Relaxed structures from a DFT study of Si on S's site in free-standing monolayer 2H-MoS2

They can include metastable forms and reference structures, such as a clean host or a free molecule. Learned potentials proposed many of the starting structures, and made any amorphous part.

A slab (Mo36S71Si, charge +1, net moment 3 μB), relaxed in rev-vdW-DF2:
108
Lattice="19.0201 0 0 -9.5101 16.4719 0 0 0 19" pbc="T T F"
S 0 1.83 7.86
S 3.186 1.831 7.851
S 6.347 1.831 7.879
S 9.511 1.831 7.883
S 12.674 1.831 7.879
S 15.835 1.831 7.852
S -1.594 4.588 7.852
S 1.594 4.589 7.851
S 4.761 4.579 7.879
S 7.928 4.577 7.881
S 11.093 4.577 7.881
S 14.26 4.579 7.88
S -3.174 7.326 7.88
S 0 7.322 7.882
S 3.174 7.326 7.879
S 6.343 7.322 7.881
S 9.51 7.321 7.882
S 12.678 7.322 7.882
S -4.756 10.065 7.883
S -1.586 10.067 7.881
S 1.586 10.067 7.88
S 4.756 10.066 7.882
S 7.925 10.063 7.881
S 11.095 10.063 7.881
S -6.338 12.805 7.879
S -3.17 12.81 7.881
S 0 12.811 7.884
S 3.169 12.811 7.88
S 6.337 12.805 7.878
S 9.51 12.805 7.879
S -7.918 15.542 7.851
S 7.917 15.542 7.851
S -4.753 15.556 7.882
S -1.584 15.557 7.881
S 1.584 15.557 7.881
S 4.753 15.556 7.881
Mo 3.156 0.008 9.434
Mo 6.342 0.003 9.449
Mo 12.678 0.002 9.449
Mo 15.864 0.008 9.435
Mo 1.593 2.749 9.409
Mo 4.757 2.745 9.443
Mo 14.264 2.745 9.444
Mo 17.429 2.749 9.41
Mo -3.17 5.492 9.444
Mo 0 5.474 9.435
Mo 3.17 5.492 9.443
Mo 6.345 5.493 9.449
Mo 12.676 5.493 9.45
Mo -1.588 8.236 9.449
Mo 1.588 8.236 9.449
Mo 9.51 10.976 9.449
Mo -7.924 13.726 9.443
Mo -4.756 13.724 9.449
Mo 4.756 13.723 9.448
Mo 7.924 13.725 9.443
Mo 9.51 16.463 9.409
Mo 9.51 0 9.451
Mo 7.926 2.747 9.451
Mo 11.095 2.747 9.451
Mo 9.51 5.491 9.451
Mo 4.757 8.235 9.451
Mo 7.926 8.236 9.451
Mo 11.094 8.236 9.452
Mo 14.263 8.235 9.452
Mo -3.17 10.981 9.451
Mo 0 10.979 9.451
Mo 3.17 10.981 9.45
Mo 6.341 10.98 9.451
Mo 12.679 10.98 9.452
Mo -1.587 13.727 9.451
Mo 1.586 13.727 9.45
S 3.16 1.829 11.005
S 6.34 1.831 11.017
S 9.51 1.831 11.02
S 12.681 1.83 11.018
S 15.862 1.828 11.005
S -1.577 4.567 11.005
S 1.579 4.566 11.005
S 4.758 4.577 11.012
S 7.926 4.577 11.02
S 11.095 4.576 11.021
S 14.263 4.577 11.013
S -3.17 7.32 11.018
S 0 7.308 11.009
S 3.171 7.32 11.017
S 6.341 7.321 11.02
S 9.51 7.321 11.021
S 12.679 7.321 11.021
S -4.756 10.066 11.02
S -1.584 10.065 11.02
S 1.585 10.065 11.019
S 4.755 10.066 11.019
S 7.925 10.065 11.02
S 11.094 10.065 11.021
S -6.341 12.812 11.018
S -3.171 12.813 11.02
S 0 12.811 11.018
S 3.171 12.812 11.019
S 6.34 12.812 11.017
S 9.51 12.809 11.012
S -7.93 15.568 11.004
S -4.766 15.563 11.008
S -1.586 15.557 11.02
S 1.586 15.557 11.019
S 4.766 15.563 11.008
S 7.929 15.566 11.004
Si 0.004 1.828 11.149

A slab (Mo36S71Si), relaxed in rev-vdW-DF2:
108
Lattice="19.0201 0 0 -9.5101 16.4719 0 0 0 19" pbc="T T F"
S 3.211 1.816 7.916
S 6.357 1.826 7.921
S 9.512 1.827 7.923
S 12.666 1.826 7.925
S 15.81 1.816 7.921
S -1.593 4.618 7.921
S 1.591 4.619 7.919
S 4.76 4.578 7.928
S 7.929 4.576 7.92
S 11.094 4.575 7.921
S 14.261 4.578 7.932
S -3.173 7.336 7.925
S 0 7.326 7.937
S 3.174 7.337 7.923
S 6.341 7.323 7.92
S 9.511 7.321 7.92
S 12.68 7.323 7.921
S -4.752 10.067 7.923
S -1.583 10.069 7.926
S 1.584 10.07 7.926
S 4.752 10.068 7.923
S 7.924 10.065 7.92
S 11.097 10.065 7.92
S -6.328 12.799 7.922
S -3.165 12.81 7.924
S 0.001 12.811 7.926
S 3.167 12.811 7.926
S 6.328 12.801 7.923
S 9.51 12.807 7.929
S -7.893 15.529 7.917
S 7.891 15.529 7.92
S -4.749 15.554 7.933
S -1.581 15.554 7.924
S 1.583 15.554 7.925
S 4.75 15.554 7.937
S 0 1.83 8.061
Mo 6.351 -0.001 9.494
Mo 12.669 -0.001 9.498
Mo 4.783 2.738 9.491
Mo 7.933 2.745 9.491
Mo 11.089 2.745 9.492
Mo 14.238 2.739 9.496
Mo 1.703 2.812 9.497
Mo 17.32 2.812 9.5
Mo -3.178 5.518 9.496
Mo 0 5.502 9.509
Mo 3.179 5.518 9.493
Mo 6.348 5.495 9.489
Mo 9.511 5.491 9.488
Mo 12.673 5.495 9.491
Mo -4.758 8.242 9.493
Mo -1.589 8.246 9.498
Mo 1.59 8.246 9.497
Mo 4.759 8.242 9.492
Mo 7.926 8.236 9.487
Mo 11.095 8.236 9.488
Mo -6.336 10.975 9.492
Mo -3.167 10.982 9.494
Mo 0 10.983 9.495
Mo 3.168 10.983 9.495
Mo 6.337 10.975 9.492
Mo 9.51 10.974 9.49
Mo -7.904 13.707 9.493
Mo -4.748 13.718 9.495
Mo -1.583 13.725 9.494
Mo 1.583 13.725 9.495
Mo 4.749 13.718 9.498
Mo 7.906 13.706 9.494
Mo 9.511 16.337 9.498
Mo -6.33 16.466 9.504
Mo 0 16.469 9.494
Mo 6.33 16.467 9.51
Si 0.003 1.829 10.836
S 3.219 1.826 11.08
S 6.36 1.827 11.064
S 9.51 1.829 11.061
S 12.66 1.828 11.068
S 15.804 1.828 11.084
S -1.606 4.618 11.083
S 1.608 4.618 11.082
S 4.769 4.582 11.054
S 7.929 4.578 11.057
S 11.09 4.578 11.059
S 14.252 4.583 11.058
S -3.178 7.339 11.068
S 0.001 7.338 11.067
S 3.179 7.339 11.066
S 6.345 7.323 11.057
S 9.51 7.321 11.055
S 12.676 7.324 11.059
S -4.754 10.067 11.062
S -1.585 10.073 11.066
S 1.585 10.072 11.066
S 4.755 10.066 11.062
S 7.925 10.061 11.058
S 11.095 10.062 11.058
S -6.327 12.796 11.066
S -3.164 12.809 11.064
S 0 12.812 11.063
S 3.165 12.809 11.066
S 6.329 12.795 11.067
S 9.511 12.797 11.056
S -7.897 15.519 11.081
S -4.74 15.549 11.062
S 4.741 15.548 11.067
S 7.9 15.516 11.082
S -1.581 15.554 11.064
S 1.579 15.553 11.065

A slab (Mo36S71Si, charge -1, net moment 1 μB), relaxed in rev-vdW-DF2:
108
Lattice="19.0201 0 0 -9.5101 16.4719 0 0 0 19" pbc="T T F"
S 3.196 1.811 7.918
S 6.348 1.824 7.937
S 9.509 1.826 7.939
S 12.672 1.825 7.932
S 15.827 1.812 7.914
S -1.58 4.607 7.914
S 1.581 4.606 7.917
S 4.754 4.574 7.935
S 7.924 4.573 7.939
S 11.094 4.574 7.936
S 14.266 4.576 7.931
S -3.17 7.331 7.932
S 0 7.334 7.933
S 3.17 7.33 7.934
S 6.338 7.321 7.938
S 9.51 7.321 7.939
S 12.681 7.323 7.936
S -4.752 10.069 7.939
S -1.584 10.072 7.938
S 1.584 10.072 7.937
S 4.752 10.067 7.938
S 7.924 10.067 7.937
S 11.097 10.068 7.938
S -6.331 12.808 7.936
S -3.165 12.81 7.94
S -0.001 12.812 7.94
S 3.165 12.81 7.937
S 6.332 12.807 7.933
S 9.511 12.813 7.934
S -7.896 15.546 7.919
S 7.898 15.546 7.916
S -4.744 15.55 7.937
S -1.582 15.553 7.94
S 1.58 15.553 7.937
S 4.744 15.55 7.932
S 0.001 1.831 7.954
Mo 4.762 2.738 9.497
Mo 7.927 2.742 9.507
Mo 11.094 2.742 9.504
Mo 14.259 2.739 9.491
Mo 1.623 2.767 9.474
Mo 17.399 2.768 9.471
Mo -3.167 5.5 9.492
Mo -0.001 5.505 9.497
Mo 3.167 5.5 9.496
Mo 6.339 5.49 9.504
Mo 9.51 5.489 9.505
Mo 12.681 5.49 9.5
Mo -4.753 8.239 9.504
Mo -1.585 8.244 9.503
Mo 1.585 8.244 9.504
Mo 4.753 8.239 9.506
Mo 7.924 8.237 9.505
Mo 11.096 8.237 9.504
Mo -6.337 10.982 9.506
Mo -3.167 10.983 9.508
Mo 0 10.984 9.508
Mo 3.168 10.983 9.507
Mo 6.337 10.982 9.505
Mo 9.51 10.983 9.503
Mo -7.915 13.725 9.496
Mo -4.748 13.723 9.507
Mo -1.583 13.725 9.509
Mo 1.583 13.725 9.507
Mo 4.748 13.723 9.503
Mo 7.916 13.725 9.494
Mo 9.51 16.43 9.474
Mo -6.327 16.465 9.502
Mo -3.163 16.467 9.507
Mo 0 16.468 9.508
Mo 3.163 16.468 9.502
Mo 6.328 16.466 9.496
Si 0 1.831 11.086
S 3.165 1.828 11.067
S 6.339 1.827 11.073
S 9.512 1.829 11.074
S 12.682 1.828 11.068
S 15.855 1.828 11.061
S -1.581 4.574 11.063
S 1.578 4.574 11.064
S 4.748 4.573 11.063
S 7.923 4.575 11.072
S 11.098 4.574 11.07
S 14.271 4.572 11.059
S -3.167 7.321 11.069
S 0 7.327 11.069
S 3.167 7.322 11.071
S 6.338 7.32 11.072
S 9.51 7.321 11.071
S 12.682 7.319 11.07
S -4.754 10.066 11.074
S -1.584 10.068 11.076
S 1.585 10.069 11.076
S 4.754 10.067 11.073
S 7.925 10.069 11.071
S 11.094 10.069 11.071
S -6.339 12.814 11.072
S -3.167 12.81 11.077
S 0.001 12.811 11.077
S 3.168 12.811 11.075
S 6.338 12.814 11.069
S 9.509 12.819 11.062
S -7.925 15.564 11.065
S -4.75 15.554 11.073
S -1.582 15.555 11.078
S 1.585 15.555 11.075
S 4.751 15.554 11.068
S 7.923 15.563 11.063

A slab (Mo36S71Si, charge -2), relaxed in rev-vdW-DF2:
108
Lattice="19.0201 0 0 -9.5101 16.4719 0 0 0 19" pbc="T T F"
S 0.001 1.83 7.81
S 3.183 1.813 7.814
S 6.345 1.823 7.833
S 9.51 1.826 7.838
S 12.677 1.823 7.832
S 15.839 1.813 7.814
S -1.576 4.595 7.814
S 1.576 4.594 7.815
S 4.75 4.573 7.832
S 7.923 4.572 7.84
S 11.096 4.572 7.839
S 14.27 4.573 7.831
S -3.166 7.327 7.832
S 0 7.332 7.827
S 3.166 7.327 7.833
S 6.336 7.321 7.84
S 9.51 7.321 7.842
S 12.684 7.322 7.839
S -4.752 10.068 7.837
S -1.583 10.072 7.834
S 1.583 10.072 7.834
S 4.751 10.068 7.838
S 7.923 10.069 7.839
S 11.097 10.07 7.839
S -6.332 12.812 7.832
S -3.164 12.811 7.834
S 0 12.811 7.835
S 3.164 12.81 7.834
S 6.332 12.811 7.832
S 9.51 12.818 7.831
S -7.905 15.555 7.814
S -4.745 15.551 7.828
S -1.581 15.552 7.835
S 1.581 15.552 7.834
S 4.745 15.551 7.828
S 7.903 15.555 7.814
Mo -0.001 0.005 9.361
Mo -1.58 2.743 9.361
Mo 1.581 2.742 9.361
Mo 4.754 2.736 9.391
Mo 7.925 2.739 9.405
Mo 11.097 2.739 9.404
Mo 14.267 2.737 9.389
Mo -3.162 5.494 9.389
Mo -0.001 5.502 9.392
Mo 3.162 5.493 9.391
Mo 6.335 5.487 9.402
Mo 9.51 5.488 9.406
Mo 12.685 5.488 9.401
Mo -4.749 8.238 9.403
Mo -1.582 8.243 9.4
Mo 1.582 8.243 9.4
Mo 4.749 8.238 9.404
Mo 7.923 8.237 9.406
Mo 11.097 8.238 9.406
Mo -6.335 10.985 9.404
Mo -3.166 10.983 9.404
Mo 0 10.985 9.404
Mo 3.166 10.984 9.404
Mo 6.335 10.985 9.404
Mo 9.51 10.988 9.401
Mo -7.918 13.732 9.39
Mo -4.747 13.726 9.4
Mo -1.582 13.725 9.404
Mo 1.582 13.724 9.404
Mo 4.747 13.725 9.4
Mo 7.918 13.732 9.39
Mo -6.33 16.467 9.392
Mo -3.165 16.465 9.4
Mo 0 16.467 9.404
Mo 3.165 16.465 9.4
Mo 6.331 16.466 9.391
S 3.135 1.828 10.954
S 6.33 1.824 10.967
S 9.511 1.826 10.971
S 12.691 1.825 10.966
S 15.886 1.829 10.953
S -1.566 4.546 10.953
S 1.565 4.546 10.954
S 4.738 4.566 10.958
S 7.92 4.572 10.97
S 11.101 4.572 10.969
S 14.282 4.566 10.957
S -3.16 7.315 10.966
S 0 7.32 10.966
S 3.16 7.314 10.967
S 6.334 7.318 10.97
S 9.51 7.321 10.972
S 12.686 7.318 10.969
S -4.751 10.068 10.971
S -1.583 10.068 10.971
S 1.583 10.068 10.971
S 4.751 10.068 10.971
S 7.924 10.073 10.97
S 11.096 10.073 10.969
S -6.34 12.823 10.967
S -3.167 12.812 10.971
S 0 12.811 10.973
S 3.168 12.813 10.971
S 6.34 12.823 10.966
S 9.51 12.831 10.958
S -7.942 15.589 10.952
S -4.756 15.557 10.966
S -1.585 15.554 10.972
S 1.585 15.554 10.971
S 4.756 15.557 10.965
S 7.94 15.588 10.954
Si 0 1.829 11.19
